Relaxed point defects in AcRbTa2O7 (P4/mmm)

Each is one defect in a periodic cell, named by the atoms that it adds and removes. Nearby atoms may have rearranged, and its site needn't be the most stable one. Unless it was free, the lattice is the bulk crystal's, which may come from another functional.

Ac in place of one Ta atom (Ac9O56Rb8Ta15, charge -1, atomic moments summing to 0.9 μB), loosely relaxed in r2SCAN:
88
Lattice="7.7952 7.7952 0 -7.7952 7.7952 0 0 0 11.3417" pbc="T T T"
Ac -7.721 7.8 0.021
O 2.002 9.592 0.029
Ac -3.944 7.828 0.054
O 1.936 4.024 1.438
O -0.125 1.989 1.663
O 5.839 7.792 1.844
O 1.95 11.691 1.816
O -3.898 5.839 1.918
O -0.018 5.851 1.914
O 3.909 5.854 1.879
O -1.931 7.795 1.863
O 0.007 9.742 1.877
O -3.793 9.778 1.854
O -0.004 13.617 1.936
O -1.997 3.91 2.001
O -5.864 7.724 1.987
O 3.887 9.729 2.038
O -1.902 11.7 2.003
Ta 1.948 5.782 2.246
O 1.936 7.777 2.231
Ta -1.934 1.949 2.322
Ta -1.953 5.855 2.349
Ta 5.848 5.852 2.338
Ta -5.851 5.858 2.378
Ta -1.946 9.744 2.36
Ta 1.939 9.751 2.374
Ac 1.888 2.161 2.971
O 1.957 5.113 3.936
O -1.644 1.893 4.096
O -1.942 5.913 4.135
O 5.815 5.921 4.124
O -1.986 9.674 4.15
O 1.872 9.925 4.154
O 1.952 13.579 4.166
O -5.717 9.567 5.169
Rb 4.025 7.827 5.645
Rb 0.034 7.878 5.646
Rb -0.042 11.721 5.625
Rb 3.835 11.695 5.632
Rb -3.744 7.652 5.831
Rb -0.118 3.965 5.916
Rb -3.816 11.714 5.973
Rb 0.032 15.486 5.963
O 1.895 9.876 7.142
O 1.97 5.796 7.185
O -1.928 5.924 7.202
O 5.806 5.952 7.21
O -1.822 9.65 7.175
O 5.826 9.647 7.188
O 1.961 13.414 7.18
O 1.823 2.198 7.251
Ta 1.938 9.769 8.923
Ta 1.937 1.968 9.038
Ta -1.959 5.867 8.991
Ta 1.948 5.872 8.976
Ta 5.849 5.864 9.001
Ta -1.928 9.739 8.962
Ta 5.819 9.74 8.98
Ta 1.949 13.625 8.958
O -5.879 7.783 9.103
O 1.937 7.826 9.213
O -1.964 3.907 9.274
O -3.878 9.779 9.256
O 3.868 9.751 9.309
O -1.938 11.699 9.269
O -0.04 1.97 9.439
O -3.905 5.854 9.383
O -0.004 5.861 9.368
O 3.892 5.857 9.41
O 0.017 9.756 9.423
O 0 13.635 9.353
O 1.938 3.944 9.527
O -1.953 7.806 9.454
O 5.843 7.804 9.474
O 1.944 11.679 9.505
O -5.774 9.542 11.11
Ac -0.078 3.91 11.282
O -1.952 5.767 11.31
O -5.862 5.957 11.271
O 1.923 6.163 11.31
Ac 0.012 7.824 11.326
Ac 3.879 7.829 11.328
O -1.94 9.836 11.269
O 5.671 9.855 11.282
Ac -3.841 11.65 11.301
Ac -0.014 11.709 11.335
Ac 3.885 11.7 11.337
O -1.916 13.543 11.31

Ta in place of one O atom (Ac8O55Rb8Ta17, charge +1), loosely relaxed in r2SCAN:
88
Lattice="7.7952 7.7952 0 -7.7952 7.7952 0 0 0 11.3417" pbc="T T T"
O -1.963 5.844 0
O 5.832 5.849 0
O 1.945 5.905 0
Ac 3.851 7.832 0.036
O 1.934 9.744 0.001
Ac 3.852 11.656 0.037
O 1.946 13.583 0
Ac -0.249 4.008 0.062
Ac 7.547 7.685 0.062
O -1.932 1.949 0.168
O 1.855 3.706 1.65
O -4.044 9.744 1.636
O -5.941 7.986 1.651
O 3.881 5.79 1.925
O -3.915 5.903 1.927
O -1.943 7.793 1.901
O -0.087 9.743 1.874
O 3.784 9.744 1.927
O -1.943 11.693 1.902
O -0.052 5.815 1.953
O 1.894 7.751 2.015
O 1.893 11.736 2.013
O -0.052 13.672 1.951
O -2.038 3.897 2.073
O 5.758 7.795 2.072
Ta 1.918 5.768 2.261
Ta -5.878 5.922 2.261
Ta -2.099 9.743 2.268
Ta 5.808 5.823 2.43
Ta -1.987 5.868 2.43
Ta 1.842 9.743 2.387
Ta 1.779 1.948 2.648
Ta 5.686 9.743 2.558
O -0.121 1.949 2.823
O 1.93 5.552 4.032
O -5.871 6.132 4.033
O -2.164 9.74 4.037
O -1.992 5.943 4.203
O 1.794 9.744 4.162
O -1.991 13.543 4.202
O -5.341 9.742 4.306
O 5.301 9.742 4.291
Rb -0.088 3.908 5.628
Rb 0.054 7.739 5.582
Rb 7.708 7.786 5.629
Rb 0.055 11.753 5.583
Rb -3.826 7.781 5.706
Rb -3.827 11.706 5.705
Rb 3.842 7.749 5.773
Rb 3.844 11.736 5.775
O 1.399 1.952 7.038
O -1.405 9.746 7.048
O -1.915 5.749 7.141
O 5.879 5.946 7.141
O 2.085 9.744 7.183
O -1.778 1.951 7.302
O 1.941 5.561 7.308
O -5.855 6.139 7.309
O -3.793 9.744 8.478
Ta -5.687 9.745 8.683
Ta -1.808 9.745 8.775
Ta -1.931 5.825 8.913
Ta 5.865 5.869 8.914
Ta 2.034 9.745 8.958
Ta -1.821 1.95 9.071
Ta 1.959 5.769 9.08
Ta -5.837 5.926 9.081
O -1.883 7.799 9.268
O 1.982 7.751 9.328
O -1.883 11.69 9.268
O 1.982 11.738 9.328
O -1.977 3.899 9.44
O -0.004 5.792 9.427
O 3.929 5.812 9.379
O -3.866 5.881 9.379
O 5.818 7.795 9.44
O 0.091 9.744 9.416
O -0.004 13.696 9.428
O 3.962 9.745 9.477
O 0.119 1.949 9.702
O 2.024 3.704 9.687
O -5.772 7.989 9.687
O -1.987 9.744 11.18
Ta 1.933 1.948 11.332
Ac -3.671 7.68 11.281
Ac 0.022 7.834 11.306
Ac 0.021 11.654 11.306
Ac -3.669 11.808 11.281

Ta in place of one O atom (Ac8O55Rb8Ta17, charge +3), loosely relaxed in r2SCAN:
88
Lattice="7.7952 7.7952 0 -7.7952 7.7952 0 0 0 11.3417" pbc="T T T"
O -1.705 1.992 0.192
O 1.704 1.986 0.189
O -3.849 5.735 1.913
O 3.851 5.742 1.911
O 0 5.958 1.894
O -2 7.813 1.911
O 1.998 7.813 1.911
O -0.001 9.683 1.928
O -3.894 9.769 1.941
O 3.892 9.765 1.943
O -1.846 11.704 1.935
O 1.846 11.703 1.934
O -5.749 7.742 1.976
O 5.762 7.744 1.967
Ta -1.978 2.023 2.146
Ta 1.975 2.02 2.14
O -1.743 3.914 2.085
O 1.748 3.914 2.078
O 0.001 13.983 2.236
Ta -5.767 5.822 2.419
Ta 5.768 5.823 2.414
Ta -1.918 5.9 2.392
Ta 1.918 5.899 2.39
Ta -1.925 9.756 2.368
Ta 1.923 9.756 2.368
Ta -0.001 0.404 3.067
O -1.344 1.554 3.935
O 1.335 1.558 3.931
O -1.954 9.754 4.144
O 1.951 9.754 4.144
O -5.689 5.796 4.194
O 5.689 5.801 4.19
O -1.916 5.942 4.165
O 1.916 5.938 4.163
Rb 0 3.984 5.563
Rb -3.824 7.766 5.638
Rb 3.824 7.766 5.637
Rb 0 11.646 5.648
Rb 0 7.833 5.688
Rb -3.819 11.755 5.727
Rb 3.819 11.754 5.729
Rb -0.002 15.523 6.352
O -5.745 9.778 7.096
O 5.745 9.777 7.096
O -1.992 5.828 7.171
O 1.992 5.826 7.171
O -5.781 5.857 7.18
O 5.78 5.857 7.179
O -2.021 9.747 7.203
O 2.02 9.748 7.203
Ta -1.968 1.976 8.86
Ta 1.968 1.976 8.86
Ta -1.954 5.853 8.943
Ta 1.954 5.853 8.943
Ta -5.827 5.848 8.953
Ta 5.826 5.847 8.952
Ta -1.963 9.742 8.977
Ta 1.962 9.742 8.977
O 0 1.932 9.258
O 0 5.848 9.34
O 0 13.673 9.295
O -1.956 3.881 9.397
O 1.956 3.881 9.398
O -3.898 5.857 9.43
O 3.898 5.858 9.43
O -5.845 7.834 9.385
O -1.96 7.792 9.39
O 1.96 7.792 9.389
O 5.845 7.833 9.387
O 0 9.765 9.357
O -1.971 11.704 9.375
O 1.97 11.705 9.376
O -3.939 9.746 9.484
O 3.938 9.746 9.484
Ac 0 15.538 11.142
Ac -0.001 4.063 11.259
O -1.947 5.825 11.321
O 1.946 5.827 11.321
Ac -3.83 7.749 11.338
Ac -0.001 7.837 11.329
Ac 3.828 7.751 11.338
O -1.95 9.762 11.322
O 1.949 9.761 11.322
Ac 0 11.672 11.309
Ac -3.82 11.75 11.297
Ac 3.819 11.75 11.298
O -1.877 13.626 11.337
O 1.878 13.628 11.337

Ta in place of one O atom (Ac8O55Rb8Ta17, charge +5), loosely relaxed in r2SCAN:
88
Lattice="7.7952 7.7952 0 -7.7952 7.7952 0 0 0 11.3417" pbc="T T T"
Ac -0.002 7.844 -0.001
O -1.91 9.77 0.033
O 1.91 9.77 0.034
O -2.041 5.787 0.052
O 2.04 5.787 0.053
O -2.012 13.53 0.123
O 2.012 13.53 0.123
O -1.687 2.056 0.203
O 1.686 2.056 0.202
O -5.595 7.783 1.744
O 5.597 7.784 1.747
O 0 14.134 1.816
O -0.001 6.014 1.882
O -2.12 7.789 1.96
O 2.119 7.789 1.96
O 0 9.534 2.038
O -3.907 9.934 1.975
O 3.907 9.934 1.975
Ta -5.806 9.765 2.145
Ta 5.805 9.766 2.147
O -1.677 11.712 2.102
O 1.676 11.713 2.102
O -1.631 3.852 2.194
O 1.631 3.851 2.194
O -3.872 5.577 2.181
O 3.871 5.577 2.181
Ta -5.765 5.827 2.179
Ta 5.765 5.826 2.179
Ta -1.899 5.874 2.441
Ta 1.898 5.873 2.441
Ta -1.92 9.732 2.414
Ta 1.919 9.732 2.414
Ta -0.001 15.57 3.348
O -1.327 1.363 3.849
O 1.326 1.362 3.847
O -6.352 6.416 3.903
O 6.35 6.415 3.904
O -1.817 5.96 4.202
O 1.815 5.96 4.202
O -2.006 9.719 4.181
O 2.004 9.719 4.182
Rb 0 3.986 5.56
Rb -3.814 7.768 5.618
Rb 3.811 7.768 5.618
Rb 0 11.684 5.561
Rb 0 7.864 5.71
Rb -3.855 11.713 5.709
Rb 3.855 11.714 5.709
Rb 0.001 0.025 6.512
O -5.693 9.766 7.095
O 5.692 9.766 7.095
O -1.962 13.614 7.147
O 1.962 13.614 7.146
O -1.949 5.826 7.156
O 1.949 5.826 7.156
O -2.039 9.763 7.186
O 2.04 9.764 7.186
Ta 1.973 1.972 8.853
Ta -5.831 5.834 8.913
Ta -1.944 5.848 8.919
Ta 1.944 5.848 8.919
Ta 5.831 5.834 8.913
Ta -1.954 9.747 8.95
Ta 1.954 9.747 8.949
Ta 5.821 9.767 8.853
O 0 1.938 9.197
O 0 9.785 9.338
O -1.967 3.882 9.379
O 1.967 3.882 9.379
O 0 5.839 9.407
O -3.901 5.867 9.375
O 3.901 5.867 9.376
O -5.85 7.81 9.392
O -1.924 7.793 9.389
O 1.924 7.793 9.39
O 5.85 7.811 9.393
O -1.985 11.706 9.391
O 1.985 11.706 9.39
O 0 13.637 9.395
O -3.926 9.732 9.497
O 3.926 9.732 9.498
Ac 0 0.042 11.162
Ac -3.905 3.925 11.263
Ac 3.903 3.925 11.263
Ac 0.001 4.06 11.298
Ac -3.772 7.767 11.277
Ac 3.773 7.766 11.278
Ac -0.001 11.613 11.302

Ta in place of one O atom (Ac8O55Rb8Ta17, charge +7), loosely relaxed in r2SCAN:
88
Lattice="7.7952 7.7952 0 -7.7952 7.7952 0 0 0 11.3417" pbc="T T T"
O -1.937 9.802 0.034
O 1.937 9.802 0.034
O -2.065 5.782 0.057
O 2.065 5.783 0.057
O -5.706 5.877 0.176
O 5.705 5.877 0.177
O -1.669 2.056 0.332
O 1.669 2.055 0.332
O -6.459 7.854 1.836
O 6.459 7.854 1.836
O 0 13.355 1.794
O -0.001 5.742 1.896
O -1.766 7.825 1.912
O 1.766 7.825 1.912
O 0 10.003 2.013
O -3.905 9.449 2.064
O 3.905 9.449 2.064
O -2.254 11.691 2.138
O 2.254 11.69 2.138
O -2.05 3.882 2.242
O 2.049 3.882 2.243
O -3.923 6.156 2.205
O 3.923 6.156 2.206
Ta -5.706 9.79 2.22
Ta 5.706 9.79 2.221
Ta -1.985 13.562 2.173
Ta 1.985 13.561 2.173
Ta -1.913 5.918 2.447
Ta 1.912 5.918 2.447
Ta -1.886 9.719 2.431
Ta 1.885 9.719 2.432
Ta 0 15.534 3.361
O -1.258 1.468 3.859
O 1.258 1.468 3.859
O -1.365 14.217 3.915
O 1.365 14.217 3.915
O -1.805 5.999 4.201
O 1.803 5.998 4.2
O -1.919 9.682 4.192
O 1.917 9.681 4.192
Rb 0 4.004 5.572
Rb -3.784 7.773 5.615
Rb 3.783 7.773 5.615
Rb -3.918 3.926 5.667
Rb 3.918 3.926 5.666
Rb 0 7.833 5.745
Rb 0 11.593 5.66
Rb -0.001 0.024 6.509
O -1.939 5.822 7.137
O 1.939 5.822 7.138
O -5.715 9.79 7.052
O 5.715 9.791 7.052
O -1.981 13.59 7.078
O 1.981 13.59 7.079
O -2.071 9.791 7.187
O 2.071 9.791 7.186
Ta -5.816 5.829 8.835
Ta 5.816 5.829 8.835
Ta -5.82 9.767 8.804
Ta 5.82 9.767 8.803
Ta -1.944 5.843 8.893
Ta 1.944 5.843 8.893
Ta -1.966 9.747 8.942
Ta 1.966 9.747 8.941
O 0 1.901 9.227
O -3.901 5.819 9.347
O 3.902 5.819 9.347
O -5.82 7.801 9.326
O 5.819 7.801 9.326
O 0 9.735 9.319
O 0 13.641 9.336
O -1.922 3.873 9.38
O 1.922 3.873 9.38
O 0 5.874 9.414
O -1.975 7.789 9.386
O 1.975 7.789 9.386
O -1.959 11.719 9.407
O 1.959 11.719 9.407
O -3.946 9.758 9.493
O 3.946 9.757 9.493
Ac 0 15.562 11.039
Ac -3.903 3.923 11.235
Ac 3.901 3.923 11.236
Ac 0.001 4.068 11.249
Ac 0 11.594 11.231
Ac -3.749 7.726 11.269
Ac 3.749 7.725 11.269
Ac 0 7.826 11.311

Ta in place of one O atom (Ac8O55Rb8Ta17, charge +2, atomic moments summing to 0.8 μB), relaxed in r2SCAN:
88
Lattice="7.7952 7.7952 0 -7.7952 7.7952 0 0 0 11.3417" pbc="T T T"
O -1.962 5.846 -0.001
O 5.833 5.847 -0.001
O 1.944 5.905 0
Ac 3.85 7.834 0.037
O 1.936 9.744 0.001
Ac 3.85 11.653 0.037
O 1.944 13.582 0
Ac -0.271 4.013 0.068
Ac 7.525 7.68 0.068
O -1.93 1.949 0.167
O 1.849 3.689 1.637
O -5.947 8.003 1.638
O -4.036 9.744 1.654
O 3.879 5.771 1.926
O -3.916 5.922 1.928
O -1.934 7.795 1.904
O -0.081 9.743 1.877
O 3.781 9.744 1.927
O -1.934 11.692 1.906
O -0.052 5.801 1.962
O 1.895 7.748 2.022
O 1.895 11.739 2.021
O -0.052 13.686 1.961
O -2.05 3.902 2.078
O 5.745 7.791 2.078
Ta 1.92 5.775 2.263
Ta -5.876 5.916 2.264
Ta -2.089 9.743 2.282
Ta 5.807 5.823 2.443
Ta -1.988 5.869 2.443
Ta 1.845 9.743 2.397
Ta 5.682 9.743 2.567
Ta 1.777 1.949 2.659
O -0.128 1.949 2.811
O 1.935 5.544 4.028
O -5.865 6.141 4.029
O -2.151 9.74 4.046
O -1.994 5.947 4.21
O 1.798 9.744 4.167
O -1.993 13.539 4.21
O -5.349 9.742 4.314
O 5.297 9.742 4.295
Rb -0.088 3.909 5.626
Rb 0.053 7.739 5.584
Rb 7.708 7.786 5.627
Rb 0.055 11.752 5.584
Rb -3.829 7.782 5.709
Rb -3.83 11.705 5.708
Rb 3.836 7.747 5.766
Rb 3.837 11.739 5.767
O 1.414 1.952 7.027
O -1.405 9.746 7.046
O -1.917 5.745 7.132
O 5.878 5.95 7.133
O 2.079 9.745 7.177
O -1.784 1.951 7.294
O 1.939 5.555 7.311
O -5.857 6.144 7.312
O -3.788 9.743 8.5
Ta -5.689 9.744 8.673
Ta -1.804 9.745 8.769
Ta -1.93 5.824 8.899
Ta 5.865 5.87 8.9
Ta 2.031 9.745 8.947
Ta -1.83 1.949 9.059
Ta 1.957 5.777 9.077
Ta -5.838 5.918 9.078
O 1.981 7.748 9.322
O -1.869 7.793 9.263
O -1.87 11.696 9.264
O 1.981 11.74 9.322
O -1.985 3.898 9.436
O -0.002 5.773 9.422
O 3.928 5.8 9.373
O -3.866 5.893 9.373
O 5.81 7.796 9.436
O 0.095 9.744 9.416
O -0.002 13.715 9.423
O 3.957 9.744 9.47
O 0.114 1.949 9.688
O 2.029 3.688 9.698
O -5.767 8.005 9.699
O -1.989 9.744 11.179
Ta 1.937 1.949 11.335
Ac -3.651 7.677 11.275
Ac 0.026 7.835 11.305
Ac 0.025 11.653 11.305
Ac -3.65 11.811 11.275

Ta in place of one O atom (Ac8O55Rb8Ta17, charge +4, atomic moments summing to 0.7 μB), loosely relaxed in r2SCAN:
88
Lattice="7.7952 7.7952 0 -7.7952 7.7952 0 0 0 11.3417" pbc="T T T"
O -2.02 5.801 0.035
O 2.018 5.804 0.035
Ac -0.004 7.817 0.018
O -1.93 9.767 0.023
O 1.929 9.765 0.023
O -1.987 13.534 0.103
O 1.988 13.535 0.103
O -1.714 2.043 0.163
O 1.715 2.042 0.162
O -5.612 7.785 1.732
O 5.614 7.786 1.733
O 0 14.134 1.82
O 0 6.012 1.894
O -2.098 7.795 1.955
O 2.098 7.795 1.955
O 0 9.588 1.987
O -3.921 9.936 1.979
O 3.92 9.935 1.979
Ta -1.947 1.956 2.137
Ta 1.946 1.955 2.137
O -3.869 5.626 2.126
O 3.869 5.628 2.125
O -1.723 11.715 2.074
O 1.723 11.715 2.071
O -1.684 3.875 2.162
O 1.685 3.875 2.158
Ta -5.772 5.835 2.165
Ta 5.772 5.835 2.164
Ta -1.905 5.868 2.445
Ta 1.904 5.867 2.446
Ta -1.937 9.733 2.407
Ta 1.935 9.733 2.408
Ta -0.001 15.564 3.362
O -1.333 1.35 3.861
O 1.332 1.35 3.861
O -6.344 6.402 3.906
O 6.343 6.403 3.906
O -1.848 5.947 4.215
O 1.846 5.945 4.215
O -1.98 9.728 4.182
O 1.978 9.729 4.182
Rb -0.001 11.693 5.537
Rb 0 3.996 5.578
Rb -3.812 7.781 5.616
Rb 3.811 7.78 5.616
Rb -0.001 7.872 5.697
Rb -3.862 11.713 5.709
Rb 3.865 11.713 5.709
Rb 0 0.018 6.532
O -5.695 9.768 7.113
O 5.694 9.766 7.113
O -1.966 5.821 7.175
O 1.966 5.819 7.175
O -2.036 9.755 7.198
O 2.036 9.757 7.197
O -1.979 13.609 7.16
O 1.978 13.607 7.159
Ta -5.828 5.827 8.93
Ta -1.944 5.845 8.943
Ta 1.944 5.845 8.942
Ta 5.827 5.828 8.931
Ta -5.82 9.766 8.875
Ta 5.819 9.766 8.876
Ta -1.955 9.744 8.965
Ta 1.954 9.744 8.964
O 0 1.937 9.2
O -1.973 3.88 9.387
O 1.973 3.88 9.389
O 0 5.827 9.397
O -3.901 5.867 9.396
O 3.9 5.867 9.397
O -5.851 7.805 9.387
O -1.921 7.792 9.392
O 1.921 7.792 9.392
O 5.851 7.806 9.387
O 0 9.785 9.355
O -1.988 11.701 9.394
O 1.987 11.701 9.396
O 0 13.633 9.377
O -3.923 9.726 9.495
O 3.922 9.726 9.495
Ac -0.002 0.031 11.151
Ac -3.897 3.914 11.29
Ac 3.899 3.915 11.291
Ac -0.002 4.055 11.32
Ac -3.769 7.77 11.292
Ac 3.774 7.77 11.293
Ac -0.002 11.605 11.313

Ta in place of one O atom (Ac8O55Rb8Ta17, charge +6, atomic moments summing to 0.6 μB), loosely relaxed in r2SCAN:
88
Lattice="7.7952 7.7952 0 -7.7952 7.7952 0 0 0 11.3417" pbc="T T T"
O -1.934 9.803 0.037
O 1.934 9.803 0.037
O -2.063 5.787 0.056
O 2.063 5.787 0.056
O -1.745 2.041 0.24
O 1.744 2.041 0.24
O -5.706 5.867 0.161
O 5.706 5.867 0.161
O -6.409 7.824 1.818
O 6.409 7.824 1.818
O 0 13.319 1.765
O 0 5.779 1.89
O -1.801 7.826 1.903
O 1.8 7.826 1.903
O -3.945 9.485 2.03
O 3.945 9.485 2.03
O 0 9.961 2.031
O -2.24 11.69 2.132
O 2.24 11.69 2.132
Ta -2.009 2.008 2.198
Ta 2.008 2.008 2.198
O -2.006 3.895 2.201
O 2.005 3.896 2.201
O -3.925 6.122 2.197
O 3.925 6.122 2.197
Ta -1.964 13.574 2.177
Ta 1.963 13.574 2.177
Ta -1.918 5.925 2.437
Ta 1.918 5.925 2.437
Ta -1.915 9.726 2.419
Ta 1.915 9.726 2.42
Ta 0 0.036 3.335
O -1.32 1.457 3.904
O 1.32 1.457 3.904
O -1.352 14.236 3.895
O 1.352 14.236 3.895
O -1.811 5.99 4.195
O 1.81 5.99 4.195
O -1.954 9.681 4.183
O 1.953 9.681 4.184
Rb 0 4.004 5.588
Rb -3.807 7.773 5.604
Rb 3.807 7.773 5.604
Rb 0 11.602 5.635
Rb -3.909 3.916 5.676
Rb 3.91 3.915 5.676
Rb 0 7.839 5.735
Rb 0 0.014 6.503
O -5.718 9.792 7.076
O 5.718 9.792 7.076
O -1.978 13.58 7.097
O 1.978 13.58 7.097
O -1.928 5.832 7.159
O 1.929 5.832 7.158
O -2.057 9.78 7.19
O 2.057 9.78 7.189
Ta -5.819 9.769 8.831
Ta 5.819 9.769 8.831
Ta -5.815 5.823 8.858
Ta -1.943 5.845 8.918
Ta 1.943 5.845 8.918
Ta 5.815 5.823 8.858
Ta -1.964 9.743 8.949
Ta 1.964 9.743 8.948
O 0 1.9 9.234
O -5.82 7.797 9.33
O 5.82 7.797 9.33
O 0 9.724 9.325
O -1.92 3.878 9.384
O 1.92 3.878 9.385
O -3.901 5.815 9.353
O 3.901 5.816 9.353
O 0 5.875 9.44
O -1.98 7.791 9.403
O 1.979 7.791 9.403
O -1.954 11.711 9.409
O 1.954 11.711 9.409
O 0 13.644 9.353
O -3.937 9.759 9.487
O 3.936 9.759 9.487
Ac -0.001 15.579 11.053
Ac -0.001 11.586 11.245
Ac -3.897 3.916 11.261
Ac 3.897 3.916 11.262
Ac -0.001 4.034 11.275
Ac -3.777 7.743 11.289
Ac 3.778 7.743 11.289
Ac -0.002 7.825 11.328

Ta in place of one Rb atom (Ac8O56Rb7Ta17, charge +4), loosely relaxed in r2SCAN:
88
Lattice="7.7952 7.7952 0 -7.7952 7.7952 0 0 0 11.3417" pbc="T T T"
O 5.708 5.715 0.005
Ac 0.018 7.819 0.004
Ac -3.894 3.904 0.071
O 2.024 9.821 0.1
O -2.11 5.696 0.152
O -1.94 2.064 0.333
O -5.718 5.851 0.332
O -0.039 13.637 1.749
O 5.848 7.751 1.761
O -3.86 9.761 1.846
O 1.972 3.932 1.851
O -0.003 5.835 1.862
O -1.957 7.789 1.867
O 1.94 7.79 1.914
O -0.002 9.734 1.92
O 0.054 1.979 2.016
O 3.878 5.859 2.019
O -5.821 7.848 2
O -1.937 11.667 2.001
Ta -2.003 13.582 2.006
O 3.942 9.691 2.291
Ta 5.918 9.668 2.287
O 1.903 11.735 2.29
Ta 1.874 13.711 2.304
O -1.943 3.828 2.382
O -3.968 5.86 2.406
Ta 1.912 5.858 2.394
Ta -1.934 9.705 2.393
Ta -5.78 9.805 2.391
Ta -1.951 5.842 2.464
Ta 1.934 9.726 2.471
O -1.819 13.739 4.044
O -5.676 9.891 4.15
O 1.906 5.819 4.16
O -1.783 5.988 4.22
O 6.504 8.65 4.22
O 1.771 9.562 4.227
O -1.975 9.703 4.159
O 0.889 14.27 4.194
Ta -0.708 14.854 4.975
Rb 0.109 3.786 5.654
Rb -3.791 4.014 5.687
Rb 3.49 7.842 5.727
Rb -3.991 7.903 5.661
Rb 0.044 11.265 5.729
Rb -3.973 11.611 5.678
Rb -0.13 7.655 5.752
O -1.369 14.209 6.842
O 5.764 9.796 7.1
O 1.975 13.579 7.095
O 1.96 1.96 7.177
O 1.77 5.854 7.177
O -1.939 9.561 7.179
O 2.1 9.889 7.223
O -1.972 5.824 7.253
Ta -1.819 13.768 8.688
Ta -1.944 1.984 8.86
Ta 1.954 1.954 8.943
Ta -5.815 5.852 8.857
Ta 1.967 5.87 8.94
Ta -1.923 9.76 8.942
Ta -1.948 5.846 9.015
O 4.038 5.944 8.968
Ta 2.002 9.795 8.987
O -1.848 11.83 8.971
O -0.025 1.969 9.39
O -1.946 3.871 9.439
O 1.984 3.917 9.368
O -3.925 5.848 9.431
O -5.827 7.77 9.391
O 1.98 7.841 9.37
O 5.903 7.819 9.435
O -3.878 9.777 9.37
O 0.049 9.772 9.366
O 0.024 13.697 9.447
O 0.002 5.859 9.497
O -1.936 7.795 9.49
O 3.96 9.753 9.493
O 1.959 11.755 9.483
O 2.129 5.888 11.227
O -1.898 9.914 11.225
O 1.919 1.924 11.302
Ac 0.043 3.932 11.336
Ac -3.859 7.835 11.336
Ac 3.827 7.806 11.31
Ac -7.711 7.873 11.291
Ac -3.944 11.638 11.261
Ac 0.016 11.618 11.31

Ta in place of one Ac atom (Ac7O56Rb8Ta17, charge +2), loosely relaxed in r2SCAN:
88
Lattice="7.7952 7.7952 0 -7.7952 7.7952 0 0 0 11.3417" pbc="T T T"
Ac 3.867 7.742 0.019
Ac -0.035 7.753 0.007
Ac -4.034 7.869 0.021
Ac -3.973 11.613 0.027
Ac 3.911 11.657 0.016
Ac 0.09 3.786 0.111
O 6.364 9.022 0.137
Ac -0.061 11.686 0.071
O -3.99 5.837 1.698
O -1.986 3.809 1.751
O 3.924 5.842 1.8
O 3.963 9.71 1.808
O -1.999 11.7 1.793
O 1.97 11.755 1.754
O -1.962 7.774 1.918
O 1.941 7.803 1.9
O -3.901 9.753 1.945
O 0.006 9.779 1.86
O 2.013 3.892 1.957
O -0.014 5.785 1.976
O 0.035 2.077 2.22
Ta -2.006 5.792 2.235
Ta 1.955 5.841 2.342
O -5.738 7.803 2.261
Ta -1.959 9.729 2.325
Ta 1.982 9.77 2.254
O -0.031 13.463 2.334
O 5.754 7.73 2.454
Ta -5.836 9.733 2.52
Ta 5.9 9.668 2.484
Ta 1.901 13.677 2.49
Ta -1.979 13.587 2.553
O -2.126 5.725 4.01
O 1.988 9.813 4.035
O 2.008 5.899 4.117
O -1.891 9.748 4.099
O -2.012 2.124 4.227
O -5.658 5.712 4.225
O -5.749 9.82 4.284
O -2.199 13.315 4.275
Rb -0.064 4.097 5.616
Rb -3.71 7.677 5.631
Rb 3.906 7.723 5.551
Rb -0.028 11.684 5.582
Rb 0.116 0.192 5.681
Rb 0.161 7.955 5.676
Rb -3.993 11.571 5.735
Rb 3.87 11.609 5.657
O 5.617 5.705 7.034
O -1.943 2.03 7.117
O 2.067 13.495 7.1
O 1.781 2.09 7.161
O 1.993 5.88 7.214
O -1.822 9.756 7.208
O -2.11 5.663 7.306
O 1.962 9.84 7.297
Ta 5.736 5.773 8.781
Ta -5.837 5.883 8.84
Ta -5.84 9.742 8.918
Ta 5.854 9.721 8.868
Ta 1.9 5.84 8.987
Ta -1.945 9.726 8.981
Ta -1.987 5.816 9.077
O -5.515 7.794 9.111
Ta 1.937 9.766 9.076
O -0.051 14.026 9.074
O -0.006 1.434 9.342
O -0.036 5.973 9.321
O 5.694 7.741 9.254
O -2.101 7.784 9.337
O -3.896 9.957 9.262
O 1.736 3.88 9.379
O 2.036 7.806 9.406
O -1.779 11.756 9.422
O -1.769 3.761 9.548
O 3.897 5.723 9.465
O 0.002 9.675 9.466
O 3.968 9.806 9.472
O -3.969 5.712 9.576
O 1.798 11.803 9.553
Ta 7.423 7.575 10.704
O -1.888 5.842 11.305
O 1.88 5.822 11.325
O 6.205 6.225 11.294
O -6.636 6.647 11.34
O -2.024 9.72 11.288
O 1.995 9.745 11.316
O -5.807 9.753 11.275
